Relaxed structures: amorphous Hf48Ta27Al25 oxide

A learned potential made each cell by melting and quenching, and DFT then relaxed it at 0 K.

A cell of the glass, with its volume free (Al9Hf16O68Ta9), relaxed in r2SCAN+rVV10:
102
Lattice="10.7694 0 0 0 10.7694 0 0 0 10.7694" pbc="T T T"
Hf 10.666 4.185 0.032
O 4.62 1.267 0.243
O 6.369 4.779 0.163
O 6.764 9.463 0.305
O 8.985 2.92 0.551
O 0.873 5.794 0.666
Ta 2.609 6.377 0.728
O 4.775 6.581 0.661
Al 8.156 10.36 0.886
O 0.846 10.327 1.033
Al 7.704 5.502 1.11
Hf 4.874 4.318 1.443
O 2.358 8.06 1.35
Hf 5.581 8.244 1.542
O 0.45 3.105 1.646
O 3.037 2.545 1.655
O 7.328 7.087 1.836
O 9.127 9.257 1.955
O 4.514 9.966 2.028
O 7.974 0.857 2.171
O 3.219 5.288 2.25
Hf 4.424 1.141 2.424
Hf 9.317 2.655 2.524
O 7.966 4.392 2.476
Al 10.555 10.146 2.469
O 5.658 2.792 2.551
Al 1.494 1.979 2.652
Hf 2.773 9.251 2.912
O 10.628 1.085 2.968
O 2.591 0.541 3.095
O 4.282 7.635 3.119
Al 8.245 8.073 3.098
O 6.847 9.287 3.1
O 5.593 5.176 3.247
O 0.748 9.03 3.369
Al 6.762 3.747 3.638
O 9.704 7.106 3.695
Ta 7.388 0.193 3.928
O 9.994 4.27 3.922
O 1.608 2.978 4.078
Ta 4.013 5.891 4.109
O 5.521 0.656 4.186
O 7.909 2.242 4.156
O 1.983 5.881 4.498
O 8.961 10.079 4.625
O 7.505 7.233 4.728
Hf 0.715 7.611 4.834
O 2.595 8.59 4.799
Ta 8.818 5.768 4.932
O 4.009 4.156 5.03
Ta 0.83 4.247 5.117
O 7.435 4.377 5.182
O 4.81 6.722 5.634
O 10.578 5.942 5.756
O 7.339 0.536 6.005
O 5.426 9.361 6.019
Al 5.475 0.451 6.261
O 3.759 1.102 6.281
O 5.833 2.442 6.348
O 10.123 3.333 6.253
O 10.466 8.626 6.258
Hf 7.896 2.618 6.375
Hf 3.755 8.384 6.391
Ta 4.075 3.166 6.673
O 1.93 3.701 6.684
Hf 9.071 10.168 6.713
O 8.28 6.119 6.775
Hf 6.634 7.466 6.761
O 1.861 7.391 6.951
O 1.146 0.914 7.277
O 7.772 8.906 7.362
O 9.103 1.32 7.582
Al 2.81 0.629 7.766
Hf 0.515 2.679 7.831
O 4.657 4.556 7.789
O 3.15 9.65 7.831
Ta 0.413 7.968 8.011
O 4.679 7.553 8.079
O 5.511 0.24 8.18
O 7.61 3.48 8.179
O 3.488 2.266 8.392
O 10.242 9.663 8.455
O 10.212 6.541 8.581
Hf 8.5 5.334 8.674
O 6.778 6.422 8.691
O 9.842 3.77 8.952
Al 3.321 8.462 9.201
Hf 4.958 5.794 9.332
O 1.473 8.72 9.502
O 0.034 1.628 9.618
Hf 8.726 1.935 9.573
O 1.464 3.639 9.6
O 3.026 6.699 9.636
O 2.293 0.547 9.698
Ta 0.511 10.534 9.979
Ta 5.576 10.73 9.984
O 7.125 1.023 10.314
Hf 2.908 2.468 10.307
O 4.463 9.143 10.345
O 9.361 0.053 10.508
O 3.835 4.319 10.481
O 8.981 5.517 10.691

A cell of the glass, with its volume free (Al7Hf16O65Ta9), relaxed in r2SCAN+rVV10:
97
Lattice="10.448 0 0 0 10.448 0 0 0 10.448" pbc="T T T"
O 3.981 9.161 0.126
Ta 6.687 5.638 0.326
O 6.532 9.975 0.57
O 2.116 7.576 0.683
O 3.092 1.403 0.81
O 5.674 7.205 0.912
Ta 4.805 0.286 0.981
O 5.475 4.464 1.004
O 2.106 4.764 1.003
O 9.002 8.709 1.082
O 10.301 6.366 1.209
Hf 3.663 3.455 1.33
Ta 8.324 0.018 1.36
O 9.94 3.624 1.468
Ta 1.305 0.888 1.8
O 5.208 1.934 1.831
O 7.846 5.669 1.869
O 9.911 0.795 2.111
Ta 1.763 6.405 2.084
O 7.569 2.69 2.283
O 1.882 2.51 2.618
O 4.894 9.668 2.603
O 3.517 6.719 2.848
Hf 9.082 7.405 2.77
O 1.904 9.968 2.808
Ta 8.731 4.016 2.874
Ta 5.292 7.676 3.033
O 7.106 7.922 3.04
O 7.415 0.206 3.137
O 0.768 7.611 3.165
O 4.265 3.98 3.266
Hf 5.903 2.823 3.539
O 1.775 5.005 3.756
O 9.34 5.785 3.996
O 9.874 3.13 4.078
Al 1.179 3.338 4.056
O 7.119 4.297 4.142
O 9.342 8.954 4.051
O 5.481 6.221 4.254
O 4.445 1.544 4.456
Hf 5.7 10.38 4.496
Hf 0.969 9.173 4.563
Hf 3.598 5.435 4.727
O 4.82 8.602 4.744
O 0.191 0.501 4.86
Hf 8.716 0.263 5.059
O 7.018 1.762 5.056
Al 6.615 5.376 5.449
O 1.983 2.623 5.46
O 3.069 7.056 5.645
O 7.107 9.533 5.636
O 2.529 10.041 5.632
Al 3.259 1.288 5.818
O 7.652 6.8 5.758
O 0.403 7.562 5.819
Ta 9.687 6.183 5.891
O 5.06 4.665 6.124
O 0.266 4.685 6.157
O 4.832 0.168 6.525
Al 7.493 2.631 6.543
O 7.836 4.373 6.594
Hf 3.724 8.674 6.632
O 8.79 1.507 6.892
O 9.208 9.456 6.91
Hf 7.541 8.314 7.146
Hf 1.13 3.267 7.314
O 3.375 2.196 7.459
O 2.634 4.652 7.497
O 6.176 2.428 7.683
O 5.444 8.017 7.653
O 9.026 6.542 7.789
O 0.944 1.25 7.886
Al 5.736 0.753 7.962
O 2.607 7.731 8.123
Hf 4.716 4.123 8.153
Al 8.337 4.825 8.289
Hf 9.686 0.347 8.351
O 9.804 3.74 8.44
O 6.884 9.911 8.414
O 2.95 10.147 8.351
Al 2.546 6.048 8.576
O 6.602 4.83 8.915
O 4.205 5.812 9.144
O 0.006 8.876 9.127
Ta 2.769 1.477 9.164
O 0.865 6.071 9.257
O 4.837 0.833 9.49
O 1.509 2.994 9.495
O 7.489 7.522 9.537
Hf 5.733 8.502 9.621
Hf 2.021 8.891 9.647
O 3.965 3.119 9.752
Hf 9.58 7.226 9.855
O 8.707 5.286 10.01
O 8.775 0.765 10.131
Hf 0.23 4.37 10.274
O 1.279 0.293 10.357

A cell of the glass, with its volume free (Al9Hf16O68Ta9), relaxed in r2SCAN+rVV10:
102
Lattice="10.7089 0 0 0 10.7089 0 0 0 10.7089" pbc="T T T"
O 7.234 6.666 0.274
Ta 5.497 7.495 0.26
O 5.85 2.708 0.449
O 0.249 7.484 0.648
Hf 1.303 3.702 0.695
Ta 9.746 0.284 0.879
O 8.415 3.733 0.906
Hf 6.499 4.594 0.928
Hf 2.14 8.62 0.916
O 3.862 7.586 1.28
O 10.508 1.919 1.414
O 0.44 9.852 1.393
O 5.142 0.699 1.59
O 8.033 1.243 1.59
Ta 4.21 2.449 1.636
O 2.214 2.311 1.931
O 2.22 5.139 1.968
O 5.799 6.46 2.127
O 8.797 9.67 2.209
O 4.748 4.122 2.328
O 10.678 4.28 2.277
Hf 10.192 8.145 2.458
O 2.983 9.82 2.472
Hf 9.211 2.969 2.623
Hf 3.795 6.079 2.805
O 8.831 6.865 2.755
O 1.565 7.654 2.764
O 7.27 4.648 3.072
Al 4.393 10.661 3.087
Al 7.242 6.468 3.167
Hf 7.649 0.207 3.397
O 3.861 1.626 3.49
Al 1.16 4.905 3.498
O 5.92 9.837 3.529
Al 2.068 1.855 3.632
O 6.831 2.085 3.79
O 9.537 1.104 3.858
O 3.917 7.662 4.083
Hf 2.208 8.935 4.191
O 1.356 3.288 4.335
O 10.65 9.008 4.295
O 6.6 7.498 4.421
O 2.867 5.229 4.453
O 1.612 0.427 4.613
O 9.003 3.589 4.685
O 0.358 6.013 4.671
Ta 7.204 3.605 4.831
Al 5.225 8.669 4.768
O 3.905 10.028 4.926
O 7.873 10.603 5.402
Hf 10.272 0.015 5.484
O 6.36 5.145 5.704
O 8.731 6.879 5.928
O 3.481 2.609 5.969
Ta 2.429 4.125 6.025
Ta 0.01 7.325 5.991
O 1.699 8.184 5.983
Hf 3.103 0.653 6.345
Ta 6.934 6.853 6.309
O 5.598 8.36 6.523
O 6.975 2.697 6.573
O 9.856 9.086 6.682
O 5.288 0.465 6.843
O 0.971 0.56 6.971
Ta 7.158 0.744 7.002
O 0.909 3.549 6.967
O 9.238 0.854 7.252
O 3.178 5.292 7.306
O 0.333 6.45 7.607
O 3.268 9.772 7.686
Hf 10.585 2.284 8.097
O 7.01 6.626 8.133
O 7.231 9.831 8.072
O 8.902 3.343 8.229
O 2.67 1.588 8.345
Al 6.842 3.343 8.362
Hf 5.145 9.459 8.371
O 5.072 3.482 8.486
Hf 9.371 9.678 8.593
O 7.149 1.635 8.89
Hf 1.817 10.464 8.94
O 0.549 8.88 8.958
Al 4.097 2.229 9.168
Hf 3.445 5.8 9.208
O 4.724 7.576 9.166
O 9.132 7.802 9.221
O 4.903 0.618 9.445
Al 8.099 6.364 9.471
Ta 0.376 6.905 9.52
O 10.621 0.535 9.612
O 7.325 4.561 9.619
O 2.312 7.427 9.781
O 0.013 3.128 9.938
Al 9.082 3.919 9.939
O 1.652 5.145 9.915
O 9.665 5.567 9.889
O 8.388 10.424 10.322
O 5.962 9.296 10.548
O 3.277 2.942 10.64
O 4.868 5.519 10.618
O 2.763 10.143 10.551
Hf 6.538 0.693 10.656

A cell of the glass, with its volume free (Al9Hf16O68Ta9), relaxed in r2SCAN+rVV10:
102
Lattice="10.4885 0 0 0 10.4885 0 0 0 10.4885" pbc="T T T"
Ta 6.738 1.228 0.092
O 4.239 6.687 0.092
Ta 3.453 3.293 0.166
O 5.099 4.374 0.232
O 7.143 6.173 0.303
O 4.067 9.352 0.451
O 9.51 6.458 0.61
O 9.707 8.925 0.905
O 8.496 1.212 0.997
O 8.385 3.938 1.226
O 1.668 7.14 1.192
O 0.581 1.855 1.43
O 3.443 1.898 1.428
O 6.226 2.634 1.485
O 2.723 4.593 1.487
O 5.762 0.386 1.577
Hf 6.469 4.701 1.626
O 6.322 8.212 1.595
Al 3.383 6.431 1.659
Hf 8.344 7.635 1.863
Al 9.632 10.36 2.048
Ta 9.542 2.75 2.236
O 10.481 4.567 2.336
Ta 4.907 9.258 2.436
O 4.969 5.895 2.5
O 0.923 10.016 2.55
O 3.483 8.031 2.738
Hf 2.036 1.256 2.948
Hf 1.129 8.017 2.929
Ta 5.108 1.929 2.956
Al 1.648 4.513 2.958
O 7.622 5.993 3.063
O 8.473 9.379 3.059
O 9.861 7.093 3.16
O 3.913 0.248 3.3
O 9.371 1.169 3.39
Al 9.32 5.369 3.53
O 6.044 3.823 3.619
O 3.636 2.728 3.723
O 2.056 6.084 3.652
O 1.143 2.973 3.794
O 8.672 3.602 3.778
O 6.012 9.256 4.031
O 6.574 1.472 4.098
Hf 5.812 5.774 4.338
Hf 8.008 0.037 4.716
Al 7.301 3.132 4.812
O 1.715 0.727 4.906
O 1.36 8.401 4.887
O 4.087 5.253 5.098
O 10.035 5.259 5.1
Hf 2.738 6.93 5.503
O 3.852 8.645 5.632
O 7.049 4.796 5.705
O 6.141 7.216 5.823
Al 5.575 9.068 5.774
Hf 1.162 2.484 5.881
O 9.547 10.047 5.94
O 7.931 1.97 6.022
Hf 3.025 0.026 6.276
O 5.04 0.308 6.29
O 1.705 4.381 6.431
O 7.187 9.525 6.409
O 3.105 2.247 6.475
Hf 0.188 8.587 6.634
O 1.116 6.755 6.724
O 9.054 6.971 6.682
Hf 3.715 4.186 6.819
O 10.055 3.256 6.864
Ta 10.362 5.274 6.907
Ta 7.268 6.295 7.126
O 3.545 6.246 7.191
O 5.418 3.114 7.397
O 1.936 9.29 7.424
O 1.071 1.245 7.587
Al 5.157 1.362 7.791
Hf 8.398 2.538 7.896
O 8.469 4.806 7.886
Hf 8.048 9.678 8.227
O 3.727 0.37 8.339
O 6.834 1.025 8.416
O 5.967 5.588 8.365
O 7.293 7.745 8.484
O 9.87 8.707 8.548
O 4.553 8.21 8.594
O 9.256 0.845 8.707
O 3.614 4.502 8.883
O 0.035 5.827 8.93
Al 3.598 6.476 8.906
Al 5.651 3.936 9.038
O 2.178 7.575 9.243
Ta 0.596 1.426 9.349
Ta 3.076 9.361 9.32
O 9.922 3.093 9.533
O 7.289 3.28 9.519
O 4.991 2.125 9.706
O 2.02 2.657 9.655
Hf 8.972 4.864 9.957
O 6.952 9.754 10.038
O 1.4 10.25 9.974
Hf 0.323 7.607 10.083
Hf 5.925 7.77 10.079

A cell of the glass, with its volume free (Al7Hf16O65Ta9), relaxed in r2SCAN+rVV10:
97
Lattice="10.6603 0 0 0 10.6603 0 0 0 10.6603" pbc="T T T"
O 10.227 4.643 0.045
O 7.648 6.222 0.005
O 4.596 0.528 0.304
O 10.632 10.122 0.309
Ta 0.933 8.287 0.366
Ta 8.902 2.912 0.61
O 2.66 3.698 0.601
O 7.379 8.842 0.708
Al 5.518 3.741 0.943
Ta 6.319 7.082 0.98
O 7.007 2.847 1.35
O 5.427 5.447 1.366
Ta 3.22 10.555 1.39
O 0.876 6.702 1.551
O 1.99 1.266 1.701
Al 10.261 5.359 1.673
O 9.669 1.657 1.767
O 1.737 9.244 1.984
O 8.957 4.183 2.077
O 4.659 2.842 2.232
Hf 0.1 0.117 2.425
O 0.931 4.315 2.526
Hf 2.646 3.151 2.589
O 9.26 6.418 2.823
O 5.96 7.783 2.803
O 9.467 9.424 2.816
O 3.178 7.172 2.924
O 4.045 9.966 3.022
O 6.482 0.291 3.085
Hf 6.347 2.231 3.319
Hf 1.604 5.957 3.537
O 3.317 4.729 3.618
O 6.453 5.252 3.791
Hf 8.324 4.861 3.966
Ta 5.9 9.379 3.995
Hf 4.684 6.246 4.087
O 0.715 7.694 4.107
Hf 9.409 7.95 4.125
Hf 2.538 8.765 4.084
O 1.228 10.403 4.078
O 2.895 1.988 4.243
O 7.909 2.923 4.264
O 7.531 8.647 4.71
O 0.109 4.865 4.943
O 4.547 8.311 4.909
O 10.599 1.644 5.022
O 5.311 2.182 5.157
O 2.67 6.524 5.276
O 8.765 6.298 5.446
Al 0.244 3.213 5.616
O 6.245 10.417 5.717
O 4.831 5.29 5.931
O 9.618 9.322 5.894
Hf 0.577 0.014 6.046
Ta 3.44 2.123 6.018
O 1.922 9.032 5.974
O 1.943 3.423 6.176
Al 6.299 1.485 6.521
Al 9.938 5.564 6.549
Ta 7.821 9.497 6.625
O 2.409 0.772 6.689
Hf 2.809 5.224 6.757
O 9.812 3.724 6.954
O 6.758 8.064 7.145
O 7.81 0.768 7.207
O 6.912 3.102 7.15
Al 5.693 4.372 7.202
O 0.835 6.356 7.25
O 4.811 1.213 7.482
O 4.035 3.613 7.513
O 10.417 1.101 7.672
Hf 2.073 8.114 7.67
O 3.608 6.616 7.927
O 3.849 9.059 8.022
Hf 8.813 2.356 8.125
O 9.211 5.877 8.225
O 6.248 5.65 8.305
O 0.905 9.603 8.269
Hf 5.278 7.593 8.373
O 8.618 9.325 8.49
O 1.935 4.651 8.764
Hf 4.156 0.092 8.993
Al 7.787 5.385 9.146
O 6.014 9.839 9.087
O 2.567 1.603 9.27
Hf 0.267 5.903 9.325
Hf 0.712 0.606 9.403
Ta 3.147 3.412 9.543
O 8.06 3.689 9.538
O 1.83 7.302 9.671
O 10.211 2.233 9.829
Ta 7.678 9.994 9.948
O 4.976 3.533 9.951
O 8.021 1.159 10.118
O 10.072 7.522 10.293
O 2.517 9.838 10.345
O 5.103 7.636 10.362

A cell of the glass, with its volume free (Al9Hf16O68Ta9), relaxed in r2SCAN+rVV10:
102
Lattice="11.0709 0 0 0 11.0709 0 0 0 11.0709" pbc="T T T"
O 6.453 6.492 0.131
O 8 2.115 0.249
Al 4.079 3.283 0.216
O 0.059 5.401 0.464
O 10.62 8.978 0.475
O 4.304 10.185 0.538
Hf 2.738 8.842 0.556
Hf 10.612 7.188 1.249
O 10.656 0.895 1.362
O 4.005 7.605 1.581
Hf 3.716 0.801 1.677
O 6.053 0.881 1.708
Hf 6.812 2.801 1.792
O 2.679 4.95 1.79
O 1.47 7.432 1.823
O 6.743 8.791 1.811
O 2.072 10.329 1.824
O 4.385 2.888 2.007
Hf 5.904 6.963 1.995
O 6.486 4.878 2.25
O 8.767 2.91 2.479
O 2.113 1.85 2.561
O 9.409 7.137 2.788
Ta 6.26 10.344 2.754
Hf 0.732 0.375 2.868
Ta 2.747 6.577 3.121
O 4.445 11.027 3.327
Hf 2.919 3.524 3.437
O 4.585 6.034 3.458
O 7.652 10.908 3.742
O 6.83 6.79 3.912
O 6.763 3.05 3.979
O 1.98 5.238 4.144
Ta 6.105 4.862 4.25
O 10.498 10.787 4.194
Ta 8.862 3.171 4.289
O 5.56 9.156 4.258
O 10.741 3.121 4.437
O 2.671 7.985 4.354
Ta 8.698 6.998 4.47
O 2.084 0.028 4.678
O 4.484 3.846 4.728
Hf 3.526 9.76 4.661
O 8.27 4.992 4.766
O 8.273 8.734 5.139
O 2.301 2.622 5.196
Hf 8.97 10.873 5.39
O 8.662 1.766 5.483
O 10.207 6.78 5.501
Al 6.592 9.192 5.661
Al 0.716 2.998 5.821
O 5.83 5.342 6.146
O 4.05 10.429 6.372
Hf 2.819 0.945 6.508
O 4.599 1.933 6.528
O 7.12 10.602 6.536
O 0.6 4.533 6.62
O 6.056 7.975 6.73
Ta 4.544 3.736 6.86
O 3.532 5.521 6.903
Al 10.813 6.062 6.923
Al 4.818 6.717 7.021
O 0.733 1.666 7.052
O 1.509 10.081 7.33
O 9.622 10.746 7.314
O 1.228 6.817 7.526
Al 1.98 5.119 7.619
O 3.585 7.978 7.569
Al 0.165 0.086 7.836
O 2.796 3.45 7.809
O 9.68 5.752 8.157
Ta 1.994 8.481 8.336
O 5.674 3.852 8.379
Al 6.388 8.22 8.466
Hf 7.612 10.975 8.478
O 2.912 1.027 8.595
O 5.643 6.613 8.689
O 8.079 8.564 8.671
O 8.465 1.695 8.846
O 11.034 8.743 8.826
O 5.827 9.741 9.046
O 6.098 1.128 9.242
Hf 1.446 2.521 9.213
O 1.162 4.775 9.193
O 0.32 0.735 9.472
Hf 4.377 0.025 9.634
O 2.774 9.638 9.728
Al 7.143 2.527 9.758
O 7.827 4.394 9.824
Hf 9.83 4.948 9.875
Ta 9.577 8.723 9.897
O 10.574 3.061 10.028
Ta 5.998 5.188 9.959
O 2.113 7.311 10.223
O 8.866 10.52 10.168
O 4.121 4.989 10.52
Hf 9.771 1.288 10.714
O 9.328 6.934 10.676
O 4.039 1.53 10.913
O 2.303 3.247 10.861
O 5.897 3.38 10.99
Hf 2.033 5.371 10.967
